Relaxed structures from a DFT study of these cases:
- the reaction benzaldehyde → C7H6O(CH3)* (in which the surface's Si-C bond parts, with what it took from the surface in brackets) on methylated amorphous SiO2 (a model of SiOCH), with 2.8 Si-CH3 and 1.4 OH per nm²
- the reaction O-H* + benzaldehyde → O-(benzaldehyde·H)* on methylated amorphous SiO2 (a model of SiOCH), with 2.8 Si-CH3 and 1.4 OH per nm²
- benzaldehyde adsorbed on methylated amorphous SiO2 (a model of SiOCH), with 2.8 Si-CH3 and 1.4 OH per nm²

They can include metastable forms and reference structures, such as a clean host or a free molecule. Learned potentials proposed many of the starting structures, and made any amorphous part.

A slab (C11H26O57Si29), relaxed in r2SCAN+rVV10 with the first 34 atoms held:
123
Lattice="12.0481 0 0 -0.1842 12.0409 0 0 0 32.5" pbc="T T F"
H 6.495 8.504 6
H 1.397 2.37 6.221
H 5.891 4.253 6.189
H 11.44 11.547 6.236
O 0.269 11.59 6.618
O 0.771 2.226 6.933
O 8.161 3.645 7.092
H 10.634 4.226 7.212
Si 6.606 3.958 7.436
Si 6.571 8.685 7.449
Si 0.771 0.764 7.654
O 7.192 10.182 7.744
H 2.94 4.14 7.884
Si 9.444 3.98 8.027
O 5.941 2.668 8.148
O 7.549 7.546 8.092
O 5.076 8.57 8.086
O 2.237 0.405 8.21
O 6.488 5.182 8.481
O 9.145 0.083 8.704
O 11.695 0.874 8.784
O 9.067 5.368 8.81
O 3.884 10.753 8.875
O 9.703 2.679 8.951
Si 7.654 6.183 8.968
Si 7.948 10.878 9
Si 3.326 0.06 9.346
Si 10.2 1.178 9.301
Si 4.285 9.267 9.312
O 8.806 9.659 9.647
O 2.968 8.441 9.835
O 6.863 11.426 10.101
O 5.329 9.28 10.562
O 2.308 11.819 10.685
Si 3.018 4.298 9.33
O 3.014 5.892 9.467
O 4.472 1.164 9.661
Si 5.365 2.514 9.668
O 4.386 3.746 9.99
O 1.807 3.591 10.15
O 7.312 6.46 10.517
Si 2.85 7.023 10.579
O 6.533 2.62 10.809
O 10.324 1.088 10.903
Si 9.205 9.487 11.216
O 1.405 6.783 11.282
O 11.73 3.259 11.537
O 10.677 10.042 11.503
O 4.136 7.032 11.582
Si 1.302 3.31 11.664
O 9.025 7.971 11.716
Si 7.09 11.47 11.715
Si 10.46 2.343 11.914
O 9.034 3.164 11.853
Si 4.973 8.399 11.92
Si 7.578 2.413 12.033
Si 7.683 7.092 11.951
Si 2.01 0.286 12.136
O 7.939 0.848 12.067
O 8.167 10.348 12.097
O 1.967 1.925 12.223
O 0.316 11.84 12.349
O 6.415 7.961 12.514
O 1.685 4.568 12.643
Si 1.153 6.116 12.746
O 5.859 11.282 12.745
Si 11.431 10.619 12.814
O 3.995 9.243 12.883
O 8.015 5.967 13.037
O 2.763 11.601 13.234
O 0.264 9.362 13.314
O 10.732 1.835 13.41
O 11.695 6.119 13.355
O 7.074 2.763 13.535
O 1.927 7.166 13.729
H 9.211 3.889 13.759
O 10.378 11.266 13.888
Si 3.355 10.275 13.964
Si 1.138 8.471 14.35
Si 5.953 11.262 14.411
Si 10.287 0.721 14.495
O 9.147 4.274 14.643
Si 8.502 5.778 14.581
H 7.044 9.134 14.709
H 8.268 10.395 14.716
O 6.203 0.746 14.931
O 8.755 1.021 14.873
H 0.806 1.654 14.883
Si 7.357 1.881 14.915
Si 11.311 6.467 14.94
O 2.288 9.464 14.886
O 9.721 6.799 14.967
C 7.264 10.147 15.049
O 4.524 10.727 14.959
H 6.216 5.52 15.425
O 0.074 7.836 15.392
O 0.916 11.837 15.528
C 7.101 6.081 15.729
H 6.847 7.143 15.711
O 11.168 0.971 15.841
C 0.53 1.06 15.764
H 11.393 4.152 15.759
H 0.882 4.997 16.028
C 11.842 5.101 16.05
H 7.239 10.157 16.141
H 3.106 1.478 16.315
H 0.913 11.34 16.355
C 7.191 2.798 16.494
H 6.288 3.41 16.506
H 8.05 3.426 16.714
H 7.347 5.819 16.758
C 1.083 1.707 17.008
C 2.468 1.85 17.11
H 11.56 5.309 17.085
H 7.092 2.047 17.282
H 11.239 2.07 17.934
C 0.263 2.177 18.027
C 3.024 2.461 18.225
H 4.099 2.57 18.299
C 0.825 2.783 19.146
C 2.202 2.929 19.246
H 0.182 3.146 19.939
H 2.636 3.408 20.115

A slab (C11H26O57Si29), relaxed in r2SCAN+rVV10 with the first 34 atoms held:
123
Lattice="12.0481 0 0 -0.1842 12.0409 0 0 0 32.5" pbc="T T F"
H 6.495 8.504 6
H 1.397 2.37 6.221
H 5.891 4.253 6.189
H 11.44 11.547 6.236
O 0.269 11.59 6.618
O 0.771 2.226 6.933
O 8.161 3.645 7.092
H 10.634 4.226 7.212
Si 6.606 3.958 7.436
Si 6.571 8.685 7.449
Si 0.771 0.764 7.654
O 7.192 10.182 7.744
H 2.94 4.14 7.884
Si 9.444 3.98 8.027
O 5.941 2.668 8.148
O 7.549 7.546 8.092
O 5.076 8.57 8.086
O 2.237 0.405 8.21
O 6.488 5.182 8.481
O 9.145 0.083 8.704
O 11.695 0.874 8.784
O 9.067 5.368 8.81
O 3.884 10.753 8.875
O 9.703 2.679 8.951
Si 7.654 6.183 8.968
Si 7.948 10.878 9
Si 3.326 0.06 9.346
Si 10.2 1.178 9.301
Si 4.285 9.267 9.312
O 8.806 9.659 9.647
O 2.968 8.441 9.835
O 6.863 11.426 10.101
O 5.329 9.28 10.562
O 2.308 11.819 10.685
Si 3.023 4.294 9.33
O 3.019 5.889 9.467
O 4.473 1.165 9.666
Si 5.373 2.513 9.673
O 4.393 3.747 9.996
O 1.814 3.579 10.142
O 7.301 6.452 10.522
Si 2.839 7.021 10.574
O 6.541 2.628 10.817
O 10.333 1.085 10.903
Si 9.188 9.472 11.219
O 1.39 6.779 11.265
O 11.74 3.253 11.537
O 10.661 10.022 11.497
O 4.121 7.036 11.585
Si 1.308 3.314 11.661
O 9.001 7.956 11.723
Si 7.092 11.472 11.714
Si 10.482 2.325 11.934
O 9.061 3.158 11.857
Si 4.957 8.406 11.914
O 7.951 0.846 12.048
Si 7.604 2.412 12.031
Si 7.653 7.087 11.961
Si 1.987 0.29 12.123
O 8.153 10.337 12.099
O 1.973 1.926 12.223
O 0.296 11.84 12.313
O 6.39 7.969 12.518
O 1.704 4.579 12.62
Si 1.166 6.122 12.742
O 5.855 11.298 12.74
Si 11.413 10.621 12.796
O 3.982 9.256 12.875
O 7.915 5.972 13.079
H 5.257 4.858 13.165
O 2.716 11.607 13.25
O 0.267 9.383 13.303
O 10.774 1.824 13.427
O 11.73 6.084 13.386
O 7.107 2.766 13.531
H 4.407 2.578 13.688
H 9.272 3.951 13.737
O 1.931 7.215 13.683
O 10.401 11.264 13.894
C 4.611 4.695 14.019
Si 3.349 10.283 13.958
C 4.138 3.424 14.31
Si 1.134 8.492 14.339
Si 5.957 11.277 14.408
Si 10.327 0.72 14.537
O 9.216 4.34 14.619
Si 8.528 5.824 14.587
H 4.602 6.757 14.601
H 7.021 9.134 14.725
H 8.258 10.385 14.721
O 8.763 0.999 14.818
C 4.244 5.761 14.829
O 9.723 6.916 14.825
O 6.208 0.763 14.921
Si 7.391 1.877 14.911
Si 11.287 6.497 14.938
O 2.273 9.497 14.887
O 4.515 10.755 14.943
H 3.15 1.098 15.01
C 7.251 10.149 15.053
C 3.27 3.232 15.385
O 0.096 7.837 15.385
C 2.66 1.918 15.562
H 11.87 4.218 15.706
O 11.103 0.901 15.921
H 6.47 5.441 15.92
C 3.42 5.566 15.939
C 7.327 6.107 15.944
H 6.967 7.138 15.908
H 0.013 1.04 16.003
H 7.225 10.172 16.146
O 1.659 1.713 16.23
C 2.923 4.306 16.212
C 11.63 5.173 16.175
C 7.253 2.783 16.496
H 6.31 3.328 16.56
H 3.16 6.408 16.57
H 8.081 3.462 16.679
H 10.761 5.002 16.813
H 0.413 5.472 16.814
H 7.841 5.978 16.9
H 2.264 4.121 17.051
H 7.248 2.023 17.282

A slab (C4H20O56Si29), relaxed in r2SCAN+rVV10 with the first 34 atoms held:
109
Lattice="12.0481 0 0 -0.1842 12.0409 0 0 0 32.5" pbc="T T F"
H 6.495 8.504 6
H 1.397 2.37 6.221
H 5.891 4.253 6.189
H 11.44 11.547 6.236
O 0.269 11.59 6.618
O 0.771 2.226 6.933
O 8.161 3.645 7.092
H 10.634 4.226 7.212
Si 6.606 3.958 7.436
Si 6.571 8.685 7.449
Si 0.771 0.764 7.654
O 7.192 10.182 7.744
H 2.94 4.14 7.884
Si 9.444 3.98 8.027
O 5.941 2.668 8.148
O 7.549 7.546 8.092
O 5.076 8.57 8.086
O 2.237 0.405 8.21
O 6.488 5.182 8.481
O 9.145 0.083 8.704
O 11.695 0.874 8.784
O 9.067 5.368 8.81
O 3.884 10.753 8.875
O 9.703 2.679 8.951
Si 7.654 6.183 8.968
Si 7.948 10.878 9
Si 3.326 0.06 9.346
Si 10.2 1.178 9.301
Si 4.285 9.267 9.312
O 8.806 9.659 9.647
O 2.968 8.441 9.835
O 6.863 11.426 10.101
O 5.329 9.28 10.562
O 2.308 11.819 10.685
Si 3.013 4.297 9.331
O 3.01 5.892 9.469
O 4.473 1.164 9.663
Si 5.367 2.515 9.67
O 4.382 3.745 9.99
O 1.8 3.597 10.151
O 7.307 6.466 10.516
Si 2.85 7.023 10.581
O 6.538 2.63 10.807
O 10.324 1.085 10.904
Si 9.202 9.483 11.212
O 1.408 6.793 11.291
O 11.728 3.253 11.549
O 10.68 10.032 11.476
O 4.137 7.031 11.581
Si 1.299 3.314 11.668
O 9.02 7.97 11.72
Si 7.091 11.467 11.715
Si 10.467 2.326 11.934
O 9.042 3.151 11.877
Si 4.969 8.401 11.918
Si 7.576 2.414 12.038
Si 7.675 7.092 11.952
Si 2.009 0.295 12.132
O 7.929 0.848 12.063
O 8.179 10.355 12.097
O 1.971 1.929 12.215
O 0.318 11.833 12.336
O 6.409 7.966 12.517
O 1.686 4.574 12.644
O 5.862 11.262 12.743
Si 1.157 6.121 12.754
Si 11.438 10.602 12.78
O 3.972 9.247 12.865
O 8.004 5.963 13.033
O 0.279 9.351 13.278
O 2.737 11.618 13.263
O 10.763 1.802 13.42
O 11.697 6.129 13.354
O 7.063 2.763 13.536
H 9.213 3.888 13.742
O 1.933 7.169 13.743
O 10.42 11.233 13.895
Si 3.354 10.278 13.956
Si 1.134 8.475 14.345
Si 5.962 11.248 14.41
Si 10.305 0.69 14.506
O 9.162 4.275 14.627
Si 8.498 5.769 14.576
H 7.06 9.119 14.712
H 8.276 10.387 14.723
O 8.763 1.017 14.826
O 6.215 0.732 14.923
Si 7.366 1.87 14.907
Si 11.3 6.479 14.936
O 2.258 9.503 14.88
O 4.53 10.71 14.949
O 9.709 6.803 14.957
C 7.272 10.134 15.051
H 6.226 5.459 15.425
O 0.056 7.857 15.378
H 11.456 4.159 15.739
C 7.092 6.052 15.721
H 6.806 7.105 15.684
O 11.116 0.874 15.894
H 11.943 0.406 16.012
H 0.89 5.08 16.066
C 11.846 5.126 16.054
H 7.243 10.144 16.144
C 7.225 2.771 16.496
H 6.308 3.358 16.545
H 8.077 3.415 16.698
H 7.342 5.814 16.755
H 11.517 5.314 17.079
H 7.17 2.011 17.279

A slab (C11H26O57Si29), relaxed in r2SCAN+rVV10 with the first 34 atoms held:
123
Lattice="12.0481 0 0 -0.1842 12.0409 0 0 0 32.5" pbc="T T F"
H 6.495 8.504 6
H 1.397 2.37 6.221
H 5.891 4.253 6.189
H 11.44 11.547 6.236
O 0.269 11.59 6.618
O 0.771 2.226 6.933
O 8.161 3.645 7.092
H 10.634 4.226 7.212
Si 6.606 3.958 7.436
Si 6.571 8.685 7.449
Si 0.771 0.764 7.654
O 7.192 10.182 7.744
H 2.94 4.14 7.884
Si 9.444 3.98 8.027
O 5.941 2.668 8.148
O 7.549 7.546 8.092
O 5.076 8.57 8.086
O 2.237 0.405 8.21
O 6.488 5.182 8.481
O 9.145 0.083 8.704
O 11.695 0.874 8.784
O 9.067 5.368 8.81
O 3.884 10.753 8.875
O 9.703 2.679 8.951
Si 7.654 6.183 8.968
Si 7.948 10.878 9.001
Si 3.326 0.06 9.347
Si 10.2 1.178 9.301
Si 4.285 9.267 9.312
O 8.806 9.659 9.647
O 2.968 8.441 9.835
O 6.863 11.426 10.101
O 5.329 9.28 10.562
O 2.308 11.819 10.685
Si 3.012 4.299 9.329
O 3.029 5.895 9.457
O 4.471 1.162 9.66
Si 5.364 2.514 9.669
O 4.375 3.74 9.99
O 1.793 3.618 10.157
O 7.295 6.473 10.509
Si 2.86 7.021 10.57
O 6.517 2.625 10.815
O 10.325 1.09 10.904
Si 9.189 9.477 11.215
O 1.412 6.79 11.266
O 11.713 3.268 11.541
O 10.672 10.017 11.478
O 4.135 7.032 11.585
Si 1.279 3.321 11.666
O 9.006 7.966 11.736
Si 7.09 11.481 11.715
O 9.019 3.163 11.783
Si 10.433 2.358 11.92
Si 4.974 8.399 11.92
Si 7.579 2.44 12.033
Si 7.671 7.067 11.953
Si 1.998 0.301 12.125
O 7.911 0.862 12.088
O 8.176 10.364 12.097
O 1.96 1.936 12.212
O 0.303 11.847 12.319
O 6.407 7.943 12.528
O 1.654 4.582 12.654
Si 1.141 6.132 12.724
O 5.853 11.256 12.733
Si 11.426 10.619 12.768
O 3.978 9.243 12.877
O 8.005 5.893 12.989
O 11.653 6.186 13.267
O 0.284 9.382 13.279
O 2.714 11.613 13.262
O 10.734 1.824 13.406
O 7.077 2.804 13.534
O 1.901 7.173 13.731
O 10.404 11.247 13.881
Si 3.352 10.282 13.956
Si 1.131 8.491 14.334
Si 5.956 11.267 14.398
Si 10.295 0.71 14.487
Si 8.482 5.714 14.534
O 9.169 4.243 14.711
H 8.263 10.39 14.71
Si 11.235 6.562 14.809
H 7.037 9.133 14.75
O 6.217 0.756 14.889
O 8.766 1.035 14.863
Si 7.37 1.898 14.891
O 9.647 6.829 14.877
O 2.261 9.498 14.887
O 4.522 10.735 14.947
H 10.063 4.229 15.086
C 7.261 10.155 15.057
H 6.227 5.301 15.319
O 0.007 7.873 15.339
H 6.639 7.01 15.448
C 7.016 5.997 15.605
O 11.622 5.242 15.693
H 11.962 0.386 15.946
O 11.144 0.878 15.861
H 2.209 4.873 15.878
H 7.247 10.198 16.149
H 4.344 6.035 16.308
C 7.165 2.769 16.496
H 6.207 3.289 16.542
H 7.961 3.47 16.724
C 2.275 5.614 16.667
H 7.226 5.868 16.667
C 3.474 6.27 16.906
H 0.581 3.242 17.059
C 11.877 5.251 17.12
H 7.148 1.994 17.266
H 10.891 3.341 17.362
C 1.14 5.935 17.409
C 11.854 3.807 17.578
H 11.071 5.809 17.615
C 3.556 7.243 17.897
H 4.49 7.764 18.071
C 1.228 6.904 18.402
H -0.006 3.753 18.651
C 2.431 7.554 18.651
H 0.34 7.171 18.967
H 2.486 8.316 19.417
